Relaxed structures from a DFT study of these cases:
- H2 adsorbed on a full inhibitor layer of trimethoxy(propyl)silane (bound by Si(nPr)(OMe)3 + H* → SiC5H13O2* + CH4O; 2.5 per nm²) on amorphous HfO2 with 6.7 OH per nm²
- the reaction C5H13O3Si* + H2 → C5H14O3Si + H* at a full inhibitor layer of trimethoxy(propyl)silane (bound by Si(nPr)(OMe)3 + H* → SiC5H13O2* + CH4O; 2.5 per nm²) on amorphous HfO2 with 6.7 OH per nm²
- the reaction C5H13O2Si* + H2 → C5H14O2Si + H* at a full inhibitor layer of trimethoxy(propyl)silane (bound by Si(nPr)(OMe)3 + H* → SiC5H13O2* + CH4O; 2.5 per nm²) on amorphous HfO2 with 6.7 OH per nm²

They can include metastable forms and reference structures, such as a clean host or a free molecule. Learned potentials proposed many of the starting structures, and made any amorphous part.

A slab (C10H38Hf28O67Si2), relaxed in r2SCAN+rVV10 with the first 49 atoms held:
145
Lattice="11.0452 0 0 -0.3012 10.8186 0 0 0 32.5" pbc="T T F"
H 3.936 6.808 6
O 4.146 7.474 6.655
H 0.503 1.544 7.021
H 2.618 3.776 7.005
O 1.034 0.885 7.479
O 1.971 3.436 7.627
H 6.892 8.544 7.691
O 1.544 9.102 7.87
O 9.528 8.735 8.066
Hf 3.057 7.979 8.209
H 4.377 10.627 8.22
O 2.018 6.307 8.3
O 4.565 9.685 8.312
O 6.901 8.256 8.61
Hf -0.088 9.996 8.558
O 10.165 4.413 8.75
Hf 2.333 1.742 8.914
O 4.261 1.958 8.916
Hf 1.026 4.792 8.981
H 6.879 6.044 8.958
O 9.872 0.572 9.287
O 6.962 5.309 9.578
O 7.57 2.533 9.751
Hf 8.725 8.243 9.782
O 1.72 0.124 9.932
Hf 5.617 9.168 10.042
O 1.548 3.061 10.13
Hf 8.717 4.309 10.109
O 3.958 7.954 10.117
Hf 5.618 2.347 10.356
O 9.403 6.454 10.39
O 10.53 9.066 10.431
O 5.564 0.263 10.567
Hf 8.797 1.012 10.78
O 7.66 9.826 10.836
O 0.983 5.385 10.872
O 5.046 4.194 10.951
O 6.887 7.56 10.973
O 9.74 2.813 11.216
Hf 6.206 5.764 11.69
O 1.466 8.172 11.661
Hf 0.732 10.249 11.7
Hf -0.152 6.857 11.828
Hf 0.517 3.438 11.92
O 7.726 4.499 11.956
O 4.279 2.08 12.061
O 6.846 1.814 12.203
Hf 3.387 7.977 12.179
O 5.192 9.052 12.168
O 9.951 0.157 12.265
O 0.971 1.469 12.331
O 4.17 6.109 12.332
O 10.294 5.025 12.587
O 2.811 10.184 12.558
Hf 5.148 0.305 12.652
Hf 4.009 4.013 12.746
Hf 7.383 8.697 12.738
O 9.404 8.087 12.777
O 2.092 3.792 13.185
O 6.737 6.877 13.46
O 6.685 10.455 13.49
Hf 7.466 3.11 13.631
O 5.734 4.186 13.645
O 0.457 9.901 13.721
O 0.39 6.857 13.889
Hf 10.795 1.064 13.989
O 3.032 8.111 14.222
O 8.863 1.726 14.256
O -0.068 3.152 14.25
O 4.428 0.261 14.554
Hf 10.23 5.143 14.572
Hf 10.176 8.584 14.74
Hf 2.268 10.105 14.729
O 8.278 4.689 14.816
O 7.951 8.756 14.824
H 5.781 4.911 14.914
O 3.195 5.112 14.992
Hf 7.925 0.114 15.137
O 1.579 1.211 15.071
O 6.593 1.84 15.175
Hf 1.869 3.341 15.217
Hf 7.435 6.715 15.375
Hf 1.96 6.794 15.35
O 9.644 10.512 15.395
O 3.843 2.786 15.538
O 9.472 6.831 15.611
O 0.758 5.065 15.812
O 5.867 5.387 15.816
O 0.976 8.568 15.834
Hf 4.98 1.294 16.24
O 3.042 10.478 16.67
O 6.299 10.588 16.697
Hf 4.216 4.68 16.806
H 0.221 1.824 17.008
H 10.064 3.152 17.015
O 3.146 6.599 17.015
O 6.711 7.665 16.989
H 6.251 9.646 16.968
H 6.431 3.319 17.29
O 2.363 3.698 17.396
O 5.528 3.031 17.464
C 10.567 2.398 17.633
H 6.111 7.187 17.58
H 3.365 7.23 17.717
H -0.014 6.721 17.805
H 0.011 10.16 17.772
H 9.812 1.693 17.992
Si 3.052 10.33 18.266
H 10.122 5.314 18.382
O 4.515 0.719 18.468
O 4.853 5.494 18.553
O 0.166 2.972 18.746
C 10.872 6.061 18.661
H 0.575 8.817 18.722
O 3.671 8.878 18.705
Si 1.512 3.921 18.783
C 0.302 9.875 18.788
H 1.583 0.962 19.1
H 5.432 4.931 19.074
O 1.043 5.458 19.065
C 1.517 10.717 19.21
H 9.291 9.495 19.378
H 5.893 1.793 19.524
H 10.483 6.651 19.495
H 6.076 0.02 19.635
C 5.364 0.847 19.612
C 10.168 10.04 19.737
H 10.198 0.276 19.842
H 3.468 2.946 19.843
H 4.151 7.394 20.017
C 3.52 8.282 20.002
C 2.56 3.416 20.239
H 2.483 7.978 20.166
H 1.72 10.57 20.28
H 4.761 0.852 20.523
H 3.413 5.347 20.652
H 10.413 9.666 20.735
H 2.028 2.626 20.784
H 3.832 8.97 20.792
C 2.947 4.534 21.212
H 2.042 4.951 21.664
H 4.824 3.666 21.861
C 3.897 4.049 22.299
H 3.451 3.237 22.881
H 4.164 4.849 22.992

A slab (C15H52Hf28O69Si3), relaxed in r2SCAN+rVV10 with the first 49 atoms held:
167
Lattice="11.0452 0 0 -0.3012 10.8186 0 0 0 32.5" pbc="T T F"
H 3.936 6.808 6
O 4.147 7.473 6.655
H 0.503 1.544 7.021
H 2.618 3.776 7.005
O 1.034 0.885 7.479
O 1.971 3.436 7.627
H 6.892 8.544 7.691
O 1.544 9.102 7.869
O 9.528 8.735 8.066
Hf 3.057 7.979 8.209
H 4.377 10.627 8.22
O 2.018 6.307 8.3
O 4.565 9.685 8.312
O 6.901 8.257 8.61
Hf -0.088 9.996 8.559
O 10.165 4.413 8.75
Hf 2.333 1.742 8.914
O 4.261 1.958 8.916
Hf 1.026 4.792 8.981
H 6.879 6.044 8.958
O 9.872 0.572 9.287
O 6.962 5.309 9.578
O 7.571 2.533 9.751
Hf 8.725 8.243 9.782
O 1.72 0.124 9.932
Hf 5.617 9.168 10.042
O 1.548 3.061 10.13
Hf 8.717 4.309 10.109
O 3.958 7.954 10.117
Hf 5.618 2.347 10.356
O 9.403 6.454 10.389
O 10.53 9.066 10.431
O 5.564 0.263 10.567
Hf 8.797 1.012 10.78
O 7.66 9.826 10.836
O 0.983 5.385 10.872
O 5.046 4.194 10.951
O 6.887 7.56 10.973
O 9.74 2.813 11.216
Hf 6.206 5.764 11.69
O 1.466 8.172 11.661
Hf 0.733 10.249 11.7
Hf -0.152 6.857 11.828
Hf 0.517 3.438 11.92
O 7.726 4.499 11.956
O 4.279 2.079 12.061
O 6.846 1.814 12.203
Hf 3.387 7.977 12.179
O 5.192 9.052 12.168
O 9.957 0.164 12.268
O 0.981 1.473 12.337
O 4.173 6.113 12.333
Hf 5.166 0.309 12.65
O 10.291 5.028 12.583
O 2.811 10.176 12.556
Hf 4.005 4.004 12.731
Hf 7.387 8.689 12.747
O 9.411 8.103 12.764
O 2.087 3.811 13.186
O 6.787 6.864 13.482
O 6.681 10.451 13.496
Hf 7.467 3.126 13.638
O 5.735 4.212 13.605
O 0.459 9.913 13.724
O 0.385 6.864 13.89
Hf 10.798 1.073 13.992
O -0.068 3.158 14.242
O 3.009 8.107 14.231
O 8.864 1.733 14.252
O 4.404 0.282 14.538
Hf 10.202 5.153 14.564
Hf 10.163 8.6 14.723
Hf 2.273 10.097 14.712
O 8.279 4.67 14.819
H 5.75 4.963 14.808
O 7.977 8.787 14.826
O 3.168 5.131 15.007
Hf 7.925 0.135 15.134
O 1.578 1.226 15.094
O 6.572 1.861 15.142
Hf 1.86 3.353 15.204
Hf 1.919 6.803 15.37
Hf 7.388 6.757 15.449
O 9.651 10.535 15.411
O 3.852 2.825 15.487
O 9.448 6.858 15.574
O 5.814 5.424 15.725
O 0.729 5.064 15.82
O 0.959 8.574 15.85
Hf 4.984 1.304 16.213
O 6.253 7.994 16.62
O 3.075 10.417 16.654
O 6.284 10.633 16.683
Hf 4.233 4.698 16.755
H 6.174 9.636 16.79
H 10.123 3.177 16.962
H 0.17 1.761 17.055
O 3.11 6.56 17.059
H 5.562 7.561 17.135
O 2.369 3.716 17.429
O 5.303 2.995 17.49
C 10.536 2.408 17.625
H 9.791 5.226 17.602
O 7.836 5.939 17.734
H 3.312 7.227 17.73
H 0.005 10.085 17.702
H 9.706 1.786 17.972
H 9.641 6.917 18.086
H 5.985 3.132 18.168
C 9.203 5.925 18.192
Si 3.057 10.246 18.241
O 5.24 5.617 18.333
O 4.516 0.606 18.505
O 3.633 8.775 18.712
C 0.246 9.861 18.744
O 0.135 2.971 18.753
Si 1.532 3.843 18.809
H 0.437 8.781 18.765
Si 6.71 5.549 18.926
H 1.594 0.894 18.971
O 1.154 5.424 19.11
C 1.498 10.652 19.141
H 9.249 5.621 19.239
H 9.175 9.82 19.246
H 6.392 0.413 19.319
O 7.004 3.979 19.385
H 7.786 8.343 19.361
H 6.061 8.437 19.527
C 5.395 0.75 19.611
C 10.113 10.21 19.645
H 10.315 0.476 19.742
H 8.966 3.374 19.745
H 5.426 1.801 19.901
H 4.437 3.929 19.989
H 3.782 7.162 19.952
C 3.405 8.185 19.993
H 2.737 2.171 20.148
C 6.971 8.154 20.065
H 2.339 8.164 20.234
H 1.675 10.565 20.223
C 2.436 3.209 20.316
C 8.002 3.462 20.251
H 0.172 6.795 20.264
C 0.62 5.802 20.363
C 6.942 6.66 20.4
H 5.053 0.155 20.463
H 7.688 2.468 20.579
H 10.889 5.109 20.71
H 10.247 9.805 20.652
C 3.663 4.012 20.754
H 3.423 5.08 20.803
H 3.942 8.728 20.776
H 7.853 6.401 20.954
H 1.701 3.168 21.132
H 8.119 4.092 21.139
H 1.4 5.849 21.133
H 6.111 6.443 21.085
H 7.234 10.079 21.058
C 7.144 9.019 21.306
H 8.046 8.734 21.855
H 6.296 8.901 21.987
H 4.482 2.498 22.074
C 4.224 3.56 22.096
H 5.128 4.115 22.362
H 3.494 3.702 22.898
H 3.822 6.729 22.859
H 3.158 7.056 22.915

A slab (C15H52Hf28O69Si3), relaxed in r2SCAN+rVV10 with the first 49 atoms held:
167
Lattice="11.0452 0 0 -0.3012 10.8186 0 0 0 32.5" pbc="T T F"
H 3.936 6.808 6
O 4.147 7.473 6.655
H 0.503 1.544 7.021
H 2.618 3.776 7.005
O 1.034 0.885 7.479
O 1.971 3.436 7.627
H 6.892 8.544 7.691
O 1.544 9.102 7.869
O 9.528 8.735 8.066
Hf 3.057 7.979 8.209
H 4.377 10.627 8.22
O 2.018 6.307 8.3
O 4.565 9.685 8.312
O 6.901 8.257 8.61
Hf -0.088 9.996 8.559
O 10.165 4.413 8.75
Hf 2.333 1.742 8.914
O 4.261 1.958 8.916
Hf 1.026 4.792 8.981
H 6.879 6.044 8.958
O 9.872 0.572 9.287
O 6.962 5.309 9.578
O 7.571 2.533 9.751
Hf 8.725 8.243 9.782
O 1.72 0.124 9.932
Hf 5.617 9.168 10.042
O 1.548 3.061 10.13
Hf 8.717 4.309 10.109
O 3.958 7.954 10.117
Hf 5.618 2.347 10.356
O 9.403 6.454 10.389
O 10.53 9.066 10.431
O 5.564 0.263 10.567
Hf 8.797 1.012 10.78
O 7.66 9.826 10.836
O 0.983 5.385 10.872
O 5.046 4.194 10.951
O 6.887 7.56 10.973
O 9.74 2.813 11.216
Hf 6.206 5.764 11.69
O 1.466 8.172 11.661
Hf 0.733 10.249 11.7
Hf -0.152 6.857 11.828
Hf 0.517 3.438 11.92
O 7.726 4.499 11.956
O 4.279 2.079 12.061
O 6.846 1.814 12.203
Hf 3.387 7.977 12.179
O 5.192 9.052 12.168
O 9.953 0.162 12.27
O 0.978 1.472 12.335
O 4.177 6.114 12.337
Hf 5.162 0.308 12.65
O 10.295 5.031 12.593
O 2.808 10.179 12.553
Hf 4.014 4.003 12.749
Hf 7.393 8.697 12.74
O 9.409 8.101 12.765
O 2.089 3.819 13.176
O 6.794 6.862 13.472
O 6.689 10.453 13.489
Hf 7.472 3.125 13.633
O 5.747 4.225 13.622
O 0.457 9.907 13.725
O 0.375 6.871 13.896
Hf 10.798 1.07 13.992
O -0.064 3.157 14.243
O 3.012 8.111 14.224
O 8.868 1.738 14.253
O 4.413 0.259 14.54
Hf 10.201 5.155 14.577
Hf 10.165 8.594 14.731
Hf 2.271 10.101 14.717
O 8.273 4.681 14.811
O 7.989 8.788 14.828
H 5.794 4.913 14.858
O 3.187 5.134 14.992
Hf 7.925 0.137 15.13
O 1.585 1.221 15.079
O 6.576 1.86 15.137
Hf 1.867 3.344 15.194
Hf 1.93 6.8 15.346
O 3.867 2.814 15.438
Hf 7.363 6.764 15.414
O 9.654 10.536 15.415
O 9.435 6.851 15.604
O 0.744 5.067 15.813
O 5.859 5.38 15.78
O 0.96 8.567 15.859
Hf 4.987 1.297 16.211
O 6.041 8.032 16.355
H 5.239 7.625 16.701
H 6.087 9.61 16.659
O 3.055 10.439 16.659
O 6.267 10.61 16.655
Hf 4.228 4.672 16.754
H 0.294 1.915 16.979
H 10.114 3.227 17.017
O 3.127 6.58 17.03
O 2.384 3.682 17.368
O 5.306 2.976 17.48
C 10.627 2.462 17.611
H 3.289 7.208 17.748
H 9.15 7.793 17.756
H -0.128 10.265 17.798
H 9.881 1.736 17.943
O 7.651 6.408 17.976
H 0.603 7 18.047
H 6.026 3.174 18.104
H 10.52 5.646 18.145
H 7.583 8.47 18.274
Si 3.003 10.287 18.25
O 5.088 5.539 18.418
C 8.279 7.636 18.392
O 4.528 0.58 18.508
O 0.21 3.021 18.747
C 0.215 6.22 18.71
O 3.466 8.787 18.747
Si 1.617 3.876 18.792
C 0.168 10.061 18.831
H 1.616 1.055 18.908
H 0.326 8.981 18.879
Si 6.553 5.655 19.017
H 9.175 4.27 19.145
C 1.469 10.816 19.134
O 7.1 4.1 19.192
O 1.268 5.419 19.199
H 6.339 0.258 19.434
H 8.611 7.573 19.428
H 9.134 10.058 19.496
C 5.371 0.723 19.644
H 10.766 6.698 19.561
H 8.526 2.713 19.677
C 8.384 3.793 19.722
H 5.508 1.786 19.847
C 10.104 10.462 19.799
H 10.318 0.731 19.859
H 3.172 7.124 19.907
H 3.689 3.865 19.999
C 3.147 8.209 20.015
H 2.959 2.285 20.096
C 2.736 3.352 20.185
H 1.672 10.789 20.215
H 2.147 8.501 20.348
H 6.289 7.596 20.435
H 4.922 0.249 20.52
C 6.54 6.55 20.654
H 8.46 4.109 20.768
H 3.881 8.512 20.766
H 10.318 10.102 20.809
H 7.536 6.578 21.113
H 4.558 5.852 21.179
H 0.112 3.355 21.298
H 6.032 3.869 21.511
C 2.239 3.675 21.599
H 2.128 4.759 21.7
C 5.53 5.978 21.664
H 0.979 1.917 21.813
C 0.916 3.001 21.947
H 3 3.375 22.329
C 5.961 4.649 22.272
H 5.379 6.704 22.47
H 3.156 0.697 22.553
H 6.939 4.737 22.753
H 2.848 10.814 22.798
H 0.629 3.195 22.982
H 5.249 4.317 23.029

A slab (C15H50Hf28O69Si3), relaxed in r2SCAN+rVV10 with the first 49 atoms held:
165
Lattice="11.0452 0 0 -0.3012 10.8186 0 0 0 32.5" pbc="T T F"
H 3.936 6.808 6
O 4.147 7.473 6.655
H 0.503 1.544 7.021
H 2.618 3.776 7.005
O 1.034 0.885 7.479
O 1.971 3.436 7.627
H 6.892 8.544 7.691
O 1.544 9.102 7.869
O 9.528 8.735 8.066
Hf 3.057 7.979 8.209
H 4.377 10.627 8.22
O 2.018 6.307 8.3
O 4.565 9.685 8.312
O 6.901 8.257 8.61
Hf -0.088 9.996 8.559
O 10.165 4.413 8.75
Hf 2.333 1.742 8.914
O 4.261 1.958 8.916
Hf 1.026 4.792 8.981
H 6.879 6.044 8.958
O 9.872 0.572 9.287
O 6.962 5.309 9.578
O 7.571 2.533 9.751
Hf 8.725 8.243 9.782
O 1.72 0.124 9.932
Hf 5.617 9.168 10.042
O 1.548 3.061 10.13
Hf 8.717 4.309 10.109
O 3.958 7.954 10.117
Hf 5.618 2.347 10.356
O 9.403 6.454 10.389
O 10.53 9.066 10.431
O 5.564 0.263 10.567
Hf 8.797 1.012 10.78
O 7.66 9.826 10.836
O 0.983 5.385 10.872
O 5.046 4.194 10.951
O 6.887 7.56 10.973
O 9.74 2.813 11.216
Hf 6.206 5.764 11.69
O 1.466 8.172 11.661
Hf 0.733 10.249 11.7
Hf -0.152 6.857 11.828
Hf 0.517 3.438 11.92
O 7.726 4.499 11.956
O 4.279 2.079 12.061
O 6.846 1.814 12.203
Hf 3.387 7.977 12.179
O 5.192 9.052 12.168
O 9.954 0.163 12.269
O 0.98 1.472 12.336
O 4.175 6.114 12.336
Hf 5.16 0.308 12.649
O 10.293 5.031 12.588
O 2.809 10.179 12.553
Hf 4.011 4.004 12.744
Hf 7.389 8.695 12.743
O 9.408 8.102 12.764
O 2.088 3.822 13.18
O 6.79 6.86 13.471
O 6.686 10.453 13.492
Hf 7.47 3.125 13.634
O 5.743 4.218 13.618
O 0.458 9.909 13.725
O 0.381 6.87 13.892
Hf 10.796 1.072 13.992
O -0.066 3.158 14.238
O 3.013 8.113 14.226
O 8.864 1.736 14.256
O 4.409 0.265 14.541
Hf 10.202 5.153 14.572
Hf 10.164 8.594 14.725
Hf 2.27 10.1 14.717
O 8.272 4.679 14.808
O 7.985 8.784 14.828
H 5.787 4.904 14.855
O 3.192 5.134 15.003
Hf 7.922 0.135 15.133
O 1.577 1.224 15.087
O 6.574 1.863 15.15
Hf 1.867 3.346 15.2
Hf 1.932 6.798 15.349
Hf 7.364 6.755 15.417
O 9.649 10.533 15.41
O 3.863 2.815 15.454
O 9.438 6.849 15.583
O 0.743 5.072 15.81
O 5.859 5.364 15.778
O 0.959 8.564 15.858
Hf 4.985 1.293 16.217
O 6.043 8.022 16.366
H 5.262 7.602 16.744
H 6.084 9.605 16.665
O 3.047 10.445 16.659
O 6.263 10.604 16.658
Hf 4.227 4.676 16.768
H 0.111 2.089 16.873
O 3.116 6.568 17.049
H 9.974 3.424 17.09
O 2.367 3.691 17.377
O 5.264 2.961 17.52
C 10.493 2.597 17.586
H -0.144 10.466 17.646
H 9.268 7.728 17.703
H 3.265 7.202 17.767
H 9.746 1.861 17.893
O 7.721 6.39 17.889
H 0.557 6.942 18.028
H 6.001 3.155 18.125
H 10.459 5.61 18.247
H 7.702 8.453 18.16
Si 2.953 10.288 18.249
C 8.374 7.605 18.311
O 5.168 5.575 18.381
O 4.513 0.528 18.544
H 0.219 9.079 18.623
O 0.154 3.031 18.728
C 0.192 6.198 18.744
C 0.098 10.165 18.669
Si 1.578 3.857 18.794
O 3.343 8.772 18.771
H 1.607 1.103 18.922
Si 6.648 5.635 18.956
C 1.708 0.029 19.092
O 7.161 4.066 19.109
O 1.253 5.401 19.219
H 9.03 10.197 19.219
H 8.665 7.544 19.358
H 10.794 6.724 19.595
C 9.998 10.518 19.614
H 5.87 10.654 19.561
C 5.374 0.574 19.672
H 5.808 1.574 19.731
H 8.467 2.616 19.725
H 9.173 4.232 19.65
H 10.258 0.779 19.78
H 3.376 2.549 19.775
C 8.271 3.673 19.908
C 2.857 8.224 20.003
H 1.766 8.257 20.043
H 3.173 7.183 20.052
H 5.435 8.067 20.058
C 2.618 3.216 20.202
H 1.553 10.744 20.177
H 3.878 4.958 20.408
H 7.044 8.561 20.508
H 4.817 0.384 20.594
C 6.725 6.424 20.641
H 10.135 10.046 20.592
H 1.988 2.588 20.845
C 6.237 7.874 20.776
H 3.266 8.766 20.859
H 8.048 3.81 20.971
C 3.307 4.288 21.056
H 7.715 6.315 21.097
H 6.066 5.775 21.234
H 2.546 4.906 21.542
H 5.056 3.141 21.626
C 4.235 3.684 22.103
C 5.761 8.191 22.187
H 5.447 9.233 22.286
H 4.915 7.556 22.463
H 3.699 2.978 22.744
H 4.674 4.449 22.749
H 6.556 8.013 22.916

A slab (C15H50Hf28O69Si3), relaxed in r2SCAN+rVV10 with the first 49 atoms held:
165
Lattice="11.0452 0 0 -0.3012 10.8186 0 0 0 32.5" pbc="T T F"
H 3.936 6.808 6
O 4.147 7.473 6.655
H 0.503 1.544 7.021
H 2.618 3.776 7.005
O 1.034 0.885 7.479
O 1.971 3.436 7.627
H 6.892 8.544 7.691
O 1.544 9.102 7.869
O 9.528 8.735 8.066
Hf 3.057 7.979 8.209
H 4.377 10.627 8.22
O 2.018 6.307 8.3
O 4.565 9.685 8.312
O 6.901 8.257 8.61
Hf -0.088 9.996 8.559
O 10.165 4.413 8.75
Hf 2.333 1.742 8.914
O 4.261 1.958 8.916
Hf 1.026 4.792 8.981
H 6.879 6.044 8.958
O 9.872 0.572 9.287
O 6.962 5.309 9.578
O 7.571 2.533 9.751
Hf 8.725 8.243 9.782
O 1.72 0.124 9.932
Hf 5.617 9.168 10.042
O 1.548 3.061 10.13
Hf 8.717 4.309 10.109
O 3.958 7.954 10.117
Hf 5.618 2.347 10.356
O 9.403 6.454 10.389
O 10.53 9.066 10.431
O 5.564 0.263 10.567
Hf 8.797 1.012 10.78
O 7.66 9.826 10.836
O 0.983 5.385 10.872
O 5.046 4.194 10.951
O 6.887 7.56 10.973
O 9.74 2.813 11.216
Hf 6.206 5.764 11.69
O 1.466 8.172 11.661
Hf 0.733 10.249 11.7
Hf -0.152 6.857 11.828
Hf 0.517 3.438 11.92
O 7.726 4.499 11.956
O 4.279 2.079 12.061
O 6.846 1.814 12.203
Hf 3.387 7.977 12.179
O 5.192 9.052 12.168
O 9.957 0.164 12.267
O 0.981 1.474 12.338
O 4.172 6.112 12.332
Hf 5.165 0.309 12.65
O 10.291 5.028 12.582
O 2.811 10.176 12.556
Hf 4.004 4.004 12.73
Hf 7.386 8.688 12.748
O 9.41 8.102 12.764
O 2.086 3.81 13.187
O 6.787 6.864 13.482
O 6.681 10.451 13.495
Hf 7.466 3.126 13.638
O 5.733 4.21 13.606
O 0.459 9.913 13.723
O 0.385 6.864 13.89
Hf 10.798 1.073 13.993
O -0.069 3.158 14.244
O 3.01 8.106 14.23
O 8.863 1.733 14.252
O 4.404 0.284 14.538
Hf 10.202 5.152 14.563
Hf 10.162 8.6 14.722
Hf 2.272 10.098 14.712
O 8.278 4.671 14.817
H 5.748 4.962 14.809
O 7.977 8.786 14.826
O 3.167 5.129 15.009
Hf 7.925 0.134 15.134
O 1.577 1.226 15.096
O 6.571 1.861 15.143
Hf 1.859 3.354 15.206
Hf 1.919 6.804 15.37
Hf 7.388 6.755 15.449
O 9.651 10.534 15.411
O 3.849 2.824 15.494
O 9.448 6.858 15.573
O 5.813 5.423 15.726
O 0.728 5.065 15.821
O 0.959 8.575 15.848
Hf 4.984 1.303 16.215
O 6.259 7.991 16.626
O 3.076 10.414 16.653
O 6.285 10.632 16.684
Hf 4.233 4.697 16.758
H 6.176 9.636 16.794
H 0.147 1.812 17.035
H 10.089 3.223 16.997
O 3.112 6.563 17.058
H 5.571 7.556 17.144
O 2.367 3.722 17.435
O 5.304 2.995 17.493
C 10.519 2.441 17.632
H 9.824 5.317 17.557
O 7.837 5.924 17.73
H 3.318 7.231 17.727
H -0.001 10.092 17.688
H 9.701 1.802 17.977
H 5.982 3.129 18.175
C 9.202 5.937 18.197
H 9.594 6.954 18.174
Si 3.051 10.248 18.24
O 5.241 5.616 18.335
O 4.513 0.604 18.503
H 0.436 8.783 18.743
O 3.623 8.778 18.721
C 0.24 9.862 18.729
O 0.134 2.977 18.762
Si 1.533 3.848 18.815
Si 6.711 5.549 18.927
H 1.583 0.899 18.958
O 1.159 5.429 19.12
C 1.488 10.657 19.131
H 9.259 5.55 19.214
H 9.172 9.792 19.235
H 6.395 0.44 19.309
H 7.719 8.371 19.318
O 7.001 3.981 19.396
C 5.391 0.751 19.61
H 6.003 8.427 19.558
C 10.104 10.197 19.63
H 10.29 0.462 19.725
H 8.941 3.333 19.792
H 5.401 1.798 19.915
H 3.727 7.151 19.946
H 4.431 3.95 20.012
C 3.349 8.173 19.987
H 2.741 2.171 20.14
C 6.94 8.163 20.056
H 2.276 8.151 20.188
H 1.659 10.572 20.215
C 2.435 3.205 20.32
C 7.977 3.469 20.289
H 0.145 6.783 20.269
C 0.609 5.798 20.37
C 6.956 6.669 20.392
H 5.065 0.135 20.452
H 10.246 9.798 20.639
H 7.632 2.5 20.657
H 10.886 5.091 20.71
C 3.656 4.006 20.779
H 3.858 8.708 20.795
H 3.408 5.07 20.858
H 7.89 6.433 20.916
H 7.212 10.091 21.043
H 1.696 3.15 21.132
H 1.382 5.857 21.145
H 6.153 6.435 21.105
H 8.11 4.131 21.151
C 7.147 9.03 21.291
H 8.073 8.757 21.804
H 6.328 8.897 22.004
H 4.481 2.461 22.06
C 4.219 3.521 22.11
H 5.119 4.074 22.392
H 3.486 3.637 22.913

A slab (C10H38Hf28O66Si2), relaxed in r2SCAN+rVV10 with the first 49 atoms held:
144
Lattice="11.0452 0 0 -0.3012 10.8186 0 0 0 32.5" pbc="T T F"
H 3.936 6.808 6
O 4.147 7.473 6.655
H 0.503 1.544 7.021
H 2.618 3.776 7.005
O 1.034 0.885 7.479
O 1.971 3.436 7.627
H 6.892 8.544 7.691
O 1.544 9.102 7.869
O 9.528 8.735 8.066
Hf 3.057 7.979 8.209
H 4.377 10.627 8.22
O 2.018 6.307 8.3
O 4.565 9.685 8.312
O 6.901 8.257 8.61
Hf -0.088 9.996 8.559
O 10.165 4.413 8.75
Hf 2.333 1.742 8.914
O 4.261 1.958 8.916
Hf 1.026 4.792 8.981
H 6.879 6.044 8.958
O 9.872 0.572 9.287
O 6.962 5.309 9.578
O 7.571 2.533 9.751
Hf 8.725 8.243 9.782
O 1.72 0.124 9.932
Hf 5.617 9.168 10.042
O 1.548 3.061 10.13
Hf 8.717 4.309 10.109
O 3.958 7.954 10.117
Hf 5.618 2.347 10.356
O 9.403 6.454 10.389
O 10.53 9.066 10.431
O 5.564 0.263 10.567
Hf 8.797 1.012 10.78
O 7.66 9.826 10.836
O 0.983 5.385 10.872
O 5.046 4.194 10.951
O 6.887 7.56 10.973
O 9.74 2.813 11.216
Hf 6.206 5.764 11.69
O 1.466 8.172 11.661
Hf 0.733 10.249 11.7
Hf -0.152 6.857 11.828
Hf 0.517 3.438 11.92
O 7.726 4.499 11.956
O 4.279 2.079 12.061
O 6.846 1.814 12.203
Hf 3.387 7.977 12.179
O 5.192 9.052 12.168
O 9.966 0.176 12.264
O 0.993 1.49 12.346
O 4.183 6.122 12.348
O 2.787 10.187 12.547
Hf 5.164 0.301 12.624
O 10.292 5.044 12.601
Hf 7.387 8.693 12.745
Hf 4.033 3.963 12.815
O 9.411 8.113 12.772
O 2.071 3.957 13.168
O 6.799 6.873 13.486
O 6.692 10.463 13.478
Hf 7.507 3.16 13.589
O 5.807 4.303 13.588
O 0.452 9.918 13.728
O 0.383 6.898 13.919
Hf 10.791 1.073 13.993
O -0.063 3.159 14.222
O 2.997 8.121 14.239
O 8.864 1.741 14.256
O 4.438 0.109 14.523
Hf 10.21 5.17 14.585
Hf 10.148 8.617 14.724
Hf 2.251 10.105 14.745
O 8.293 4.681 14.83
O 7.971 8.799 14.831
H 5.822 4.901 14.863
O 6.556 1.912 15.04
O 3.886 2.855 14.977
Hf 7.897 0.158 15.125
O 1.592 1.223 15.072
Hf 1.845 3.341 15.144
O 3.207 5.248 15.075
Hf 1.904 6.836 15.379
Hf 7.376 6.765 15.435
O 9.625 10.541 15.391
O 9.445 6.872 15.591
O 0.748 5.071 15.81
O 5.888 5.333 15.807
O 0.991 8.645 15.878
Hf 4.898 1.421 15.973
O 6.139 8.019 16.486
H 3.399 0.008 16.621
O 6.183 10.759 16.649
Hf 4.206 4.786 16.795
H 6.016 9.785 16.752
H 5.481 7.574 17.032
O 2.49 3.581 17.201
O 3.005 6.558 17.192
H 8.695 3.671 17.351
O 5.046 2.895 17.461
H 10.053 0.796 17.56
H 0.694 0.317 17.726
O 0.306 2.366 17.758
O 7.801 6.272 17.868
H 9.568 7.327 17.894
H 5.853 3.07 17.997
H 3.095 7.056 18.007
C 10.983 1.024 18.077
H 10.686 5.168 18.129
H 8.095 8.312 18.107
H 8.296 2.226 18.312
C 8.403 3.311 18.34
O 5.207 5.597 18.389
C 8.59 7.372 18.367
Si 1.592 3.102 18.48
O 7.139 3.852 18.726
H 0.822 6.319 18.766
Si 6.727 5.447 18.869
H 3.067 1.26 18.959
C 0.242 5.422 19.004
H 9.176 3.565 19.067
H 10.832 0.905 19.155
O 1.108 4.367 19.386
H 8.702 7.308 19.448
C 2.57 2.001 19.598
H 4.128 3.501 19.818
H 10.626 5.645 19.846
H 5.207 1.301 20.25
H 1.913 1.43 20.263
H 6.678 8.129 20.335
C 3.616 2.756 20.434
C 6.888 5.987 20.636
H 5.183 7.294 20.67
C 4.657 1.822 21.039
H 7.931 5.968 20.975
C 6.238 7.339 20.954
H 3.105 3.318 21.22
H 6.385 5.202 21.217
H 5.382 2.367 21.648
H 4.185 1.065 21.671
C 6.362 7.722 22.423
H 5.882 8.68 22.63
H 7.411 7.802 22.719
H 5.897 6.967 23.061
